Relaxed structures: Sb(0001) on TaN(001) (rock salt structure)

The metal film is strained to fit the substrate, and the learned potential PET-MAD placed it. DFT then relaxed the substrate's upper half and the film's two nearest planes, with the rest of the film rigid.

The substrate's slab alone (48 N and 48 Ta atoms), relaxed in r2SCAN+rVV10:
96
Lattice="3.1021 3.1021 0 -18.6127 18.6127 0 0 0 29.9171" pbc="T T F"
N -1.56 1.561 5.5
N 1.542 1.561 5.5
N -4.662 4.663 5.5
N -1.56 4.663 5.5
N -7.764 7.765 5.5
N -4.662 7.765 5.5
N -10.866 10.867 5.5
N -7.764 10.867 5.5
N -13.968 13.969 5.5
N -10.866 13.969 5.5
N -17.07 17.071 5.5
N -13.968 17.071 5.5
Ta -0.009 0.008 5.83
Ta -3.111 3.111 5.83
Ta -0.009 3.111 5.83
Ta -6.213 6.213 5.83
Ta -3.111 6.213 5.83
Ta -9.315 9.315 5.83
Ta -6.213 9.315 5.83
Ta -12.417 12.417 5.83
Ta -9.315 12.417 5.83
Ta -15.52 15.519 5.83
Ta -12.417 15.519 5.83
Ta -15.52 18.621 5.83
N 0 0 7.877
Ta -1.551 1.551 7.877
Ta 1.551 1.551 7.877
N -3.102 3.102 7.877
N 0 3.102 7.877
Ta -4.653 4.653 7.877
Ta -1.551 4.653 7.877
N -6.204 6.204 7.877
N -3.102 6.204 7.877
Ta -7.755 7.755 7.877
Ta -4.653 7.755 7.877
N -9.306 9.306 7.877
N -6.204 9.306 7.877
Ta -10.857 10.857 7.877
Ta -7.755 10.857 7.877
N -12.408 12.408 7.877
N -9.306 12.408 7.877
Ta -13.959 13.959 7.877
Ta -10.857 13.96 7.877
N -15.511 15.511 7.877
N -12.408 15.511 7.877
Ta -17.062 17.062 7.877
Ta -13.959 17.062 7.877
N -15.511 18.613 7.877
N -1.591 1.734 10.048
N -1.512 4.476 10.047
N -4.68 4.847 10.046
N -4.572 7.597 10.045
N -7.761 7.979 10.044
N -7.529 10.85 10.047
N -10.684 13.897 10.046
N -7.929 14.022 10.047
N -13.957 16.839 10.047
N -11.085 17.07 10.046
N -17.143 17.226 10.044
N -17.036 19.975 10.045
Ta 0.154 3.079 10.148
Ta -3.233 9.37 10.146
Ta -9.258 12.259 10.144
Ta -12.458 12.559 10.142
Ta -12.408 15.314 10.149
Ta -15.382 18.556 10.145
Ta -12.613 18.617 10.148
Ta 2.924 3.122 10.153
Ta -2.925 6.189 10.152
Ta -0.156 6.234 10.154
Ta -6.004 9.304 10.155
Ta -9.307 9.504 10.152
Ta 1.523 1.563 12.114
Ta -4.626 4.644 12.118
Ta 1.545 4.638 12.118
Ta -1.545 4.676 12.12
Ta -7.69 7.772 12.12
Ta -4.64 7.815 12.119
Ta -10.816 10.862 12.118
Ta -7.754 10.911 12.119
Ta -10.901 13.958 12.116
Ta -10.865 17.008 12.117
Ta -14.021 17.054 12.115
Ta -13.975 20.104 12.114
N -6.151 6.222 12.448
N -3.101 6.23 12.443
N -9.253 9.327 12.44
N -6.174 9.376 12.448
N -9.305 12.447 12.444
N -12.467 15.49 12.439
N -9.31 15.475 12.443
N -15.567 18.597 12.447
N -12.435 18.551 12.442
N -15.514 21.694 12.444
N -3.083 3.107 12.458
N -0.018 3.103 12.453

The strained film alone (42 Sb atoms), relaxed in r2SCAN+rVV10:
42
Lattice="3.1021 3.1021 0 -18.6127 18.6127 0 0 0 29.9171" pbc="T T F"
Sb -13.637 18.865 14.579
Sb -11.3 17.127 14.761
Sb 1.188 3.538 15.067
Sb -3.182 4.472 15.098
Sb -4.47 8.473 15.108
Sb -8.885 9.361 15.113
Sb -10.189 13.329 15.106
Sb -15.794 17.858 16.306
Sb -12.159 14.985 16.494
Sb 0.486 1.182 16.605
Sb -0.707 5.174 16.594
Sb -5.092 6.078 16.612
Sb -6.39 10.068 16.617
Sb -10.807 10.945 16.621
Sb -1.361 2.715 18.913
Sb -2.69 6.703 18.913
Sb -7.122 7.589 18.913
Sb -8.451 11.578 18.913
Sb -9.781 15.566 18.913
Sb -14.212 16.453 18.913
Sb -15.542 20.441 18.913
Sb 1.151 3.453 20.423
Sb -3.281 4.34 20.423
Sb -4.61 8.328 20.423
Sb -9.042 9.214 20.423
Sb -10.372 13.203 20.423
Sb -11.701 17.191 20.423
Sb -16.133 18.077 20.423
Sb 0.56 1.09 22.694
Sb -0.77 5.078 22.694
Sb -5.201 5.964 22.694
Sb -6.531 9.953 22.694
Sb -7.86 13.941 22.694
Sb -12.292 14.828 22.694
Sb -13.621 18.816 22.694
Sb -1.361 2.715 24.204
Sb -2.69 6.703 24.204
Sb -7.122 7.589 24.204
Sb -8.451 11.578 24.204
Sb -9.781 15.566 24.204
Sb -14.212 16.453 24.204
Sb -15.542 20.441 24.204

The substrate's slab alone (48 N and 48 Ta atoms), relaxed in r2SCAN+rVV10:
96
Lattice="3.1021 3.1021 0 -18.6127 18.6127 0 0 0 29.9171" pbc="T T F"
N -1.56 1.561 5.5
N 1.542 1.561 5.5
N -4.662 4.663 5.5
N -1.56 4.663 5.5
N -7.764 7.765 5.5
N -4.662 7.765 5.5
N -10.866 10.867 5.5
N -7.764 10.867 5.5
N -13.968 13.969 5.5
N -10.866 13.969 5.5
N -17.07 17.071 5.5
N -13.968 17.071 5.5
Ta -0.009 0.008 5.83
Ta -3.111 3.111 5.83
Ta -0.009 3.111 5.83
Ta -6.213 6.213 5.83
Ta -3.111 6.213 5.83
Ta -9.315 9.315 5.83
Ta -6.213 9.315 5.83
Ta -12.417 12.417 5.83
Ta -9.315 12.417 5.83
Ta -15.52 15.519 5.83
Ta -12.417 15.519 5.83
Ta -15.52 18.621 5.83
N 0 0 7.877
Ta -1.551 1.551 7.877
Ta 1.551 1.551 7.877
N -3.102 3.102 7.877
N 0 3.102 7.877
Ta -4.653 4.653 7.877
Ta -1.551 4.653 7.877
N -6.204 6.204 7.877
N -3.102 6.204 7.877
Ta -7.755 7.755 7.877
Ta -4.653 7.755 7.877
N -9.306 9.306 7.877
N -6.204 9.306 7.877
Ta -10.857 10.857 7.877
Ta -7.755 10.857 7.877
N -12.408 12.408 7.877
N -9.306 12.408 7.877
Ta -13.959 13.959 7.877
Ta -10.857 13.96 7.877
N -15.511 15.511 7.877
N -12.408 15.511 7.877
Ta -17.062 17.062 7.877
Ta -13.959 17.062 7.877
N -15.511 18.613 7.877
N -1.534 1.56 10.061
N -4.636 4.662 10.061
N -1.533 4.662 10.061
N -7.737 7.764 10.061
N -4.636 7.764 10.061
N -10.84 10.866 10.061
N -7.738 10.866 10.061
N -13.942 13.968 10.061
N -10.84 13.968 10.061
N -17.044 17.07 10.061
N -13.942 17.071 10.061
N -17.044 20.173 10.061
Ta -3.088 3.11 10.227
Ta 0.014 3.11 10.227
Ta -6.19 6.212 10.227
Ta -3.088 6.212 10.227
Ta -9.292 9.314 10.227
Ta -6.19 9.314 10.227
Ta -12.395 12.416 10.227
Ta -9.292 12.416 10.227
Ta -15.496 15.518 10.227
Ta -12.394 15.518 10.227
Ta -18.598 18.62 10.227
Ta -15.497 18.621 10.227
Ta 1.54 1.545 12.175
Ta -1.562 4.647 12.175
Ta 1.54 4.647 12.175
Ta -4.664 7.749 12.175
Ta -1.562 7.749 12.175
Ta -7.766 10.851 12.175
Ta -4.664 10.851 12.175
Ta -10.869 13.953 12.175
Ta -7.767 13.953 12.175
Ta -13.971 17.055 12.175
Ta -10.869 17.055 12.175
Ta -13.971 20.157 12.175
N -0.009 3.096 12.534
N 3.093 3.097 12.534
N -3.111 6.199 12.534
N -0.009 6.199 12.534
N -6.213 9.301 12.534
N -3.111 9.301 12.534
N -9.316 12.403 12.534
N -6.213 12.403 12.534
N -12.418 15.505 12.534
N -9.315 15.505 12.534
N -15.52 18.607 12.534
N -12.418 18.607 12.534

The strained film alone (42 Sb atoms), relaxed in r2SCAN+rVV10:
42
Lattice="3.1021 3.1021 0 -18.6127 18.6127 0 0 0 29.9171" pbc="T T F"
Sb 0.963 3.881 14.711
Sb -3.469 4.768 14.711
Sb -4.798 8.756 14.711
Sb -9.23 9.642 14.711
Sb -10.559 13.631 14.711
Sb -11.889 17.619 14.711
Sb -16.32 18.506 14.711
Sb 0.355 1.482 16.211
Sb -0.975 5.47 16.211
Sb -5.406 6.357 16.211
Sb -6.736 10.345 16.211
Sb -11.167 11.231 16.211
Sb -12.497 15.22 16.211
Sb -13.826 19.208 16.211
Sb -1.716 3.009 18.519
Sb -3.046 6.997 18.519
Sb -7.477 7.884 18.519
Sb -8.807 11.872 18.519
Sb -10.136 15.86 18.519
Sb -14.568 16.747 18.519
Sb -15.897 20.735 18.519
Sb 0.795 3.748 20.029
Sb -3.636 4.634 20.029
Sb -4.966 8.622 20.029
Sb -9.398 9.509 20.029
Sb -10.727 13.497 20.029
Sb -12.056 17.485 20.029
Sb -16.488 18.372 20.029
Sb 0.204 1.384 22.3
Sb -1.125 5.372 22.3
Sb -5.557 6.259 22.3
Sb -6.886 10.247 22.3
Sb -8.216 14.236 22.3
Sb -12.647 15.122 22.3
Sb -13.977 19.11 22.3
Sb -1.716 3.009 23.81
Sb -3.046 6.997 23.81
Sb -7.477 7.884 23.81
Sb -8.807 11.872 23.81
Sb -10.136 15.86 23.81
Sb -14.568 16.747 23.81
Sb -15.897 20.735 23.81
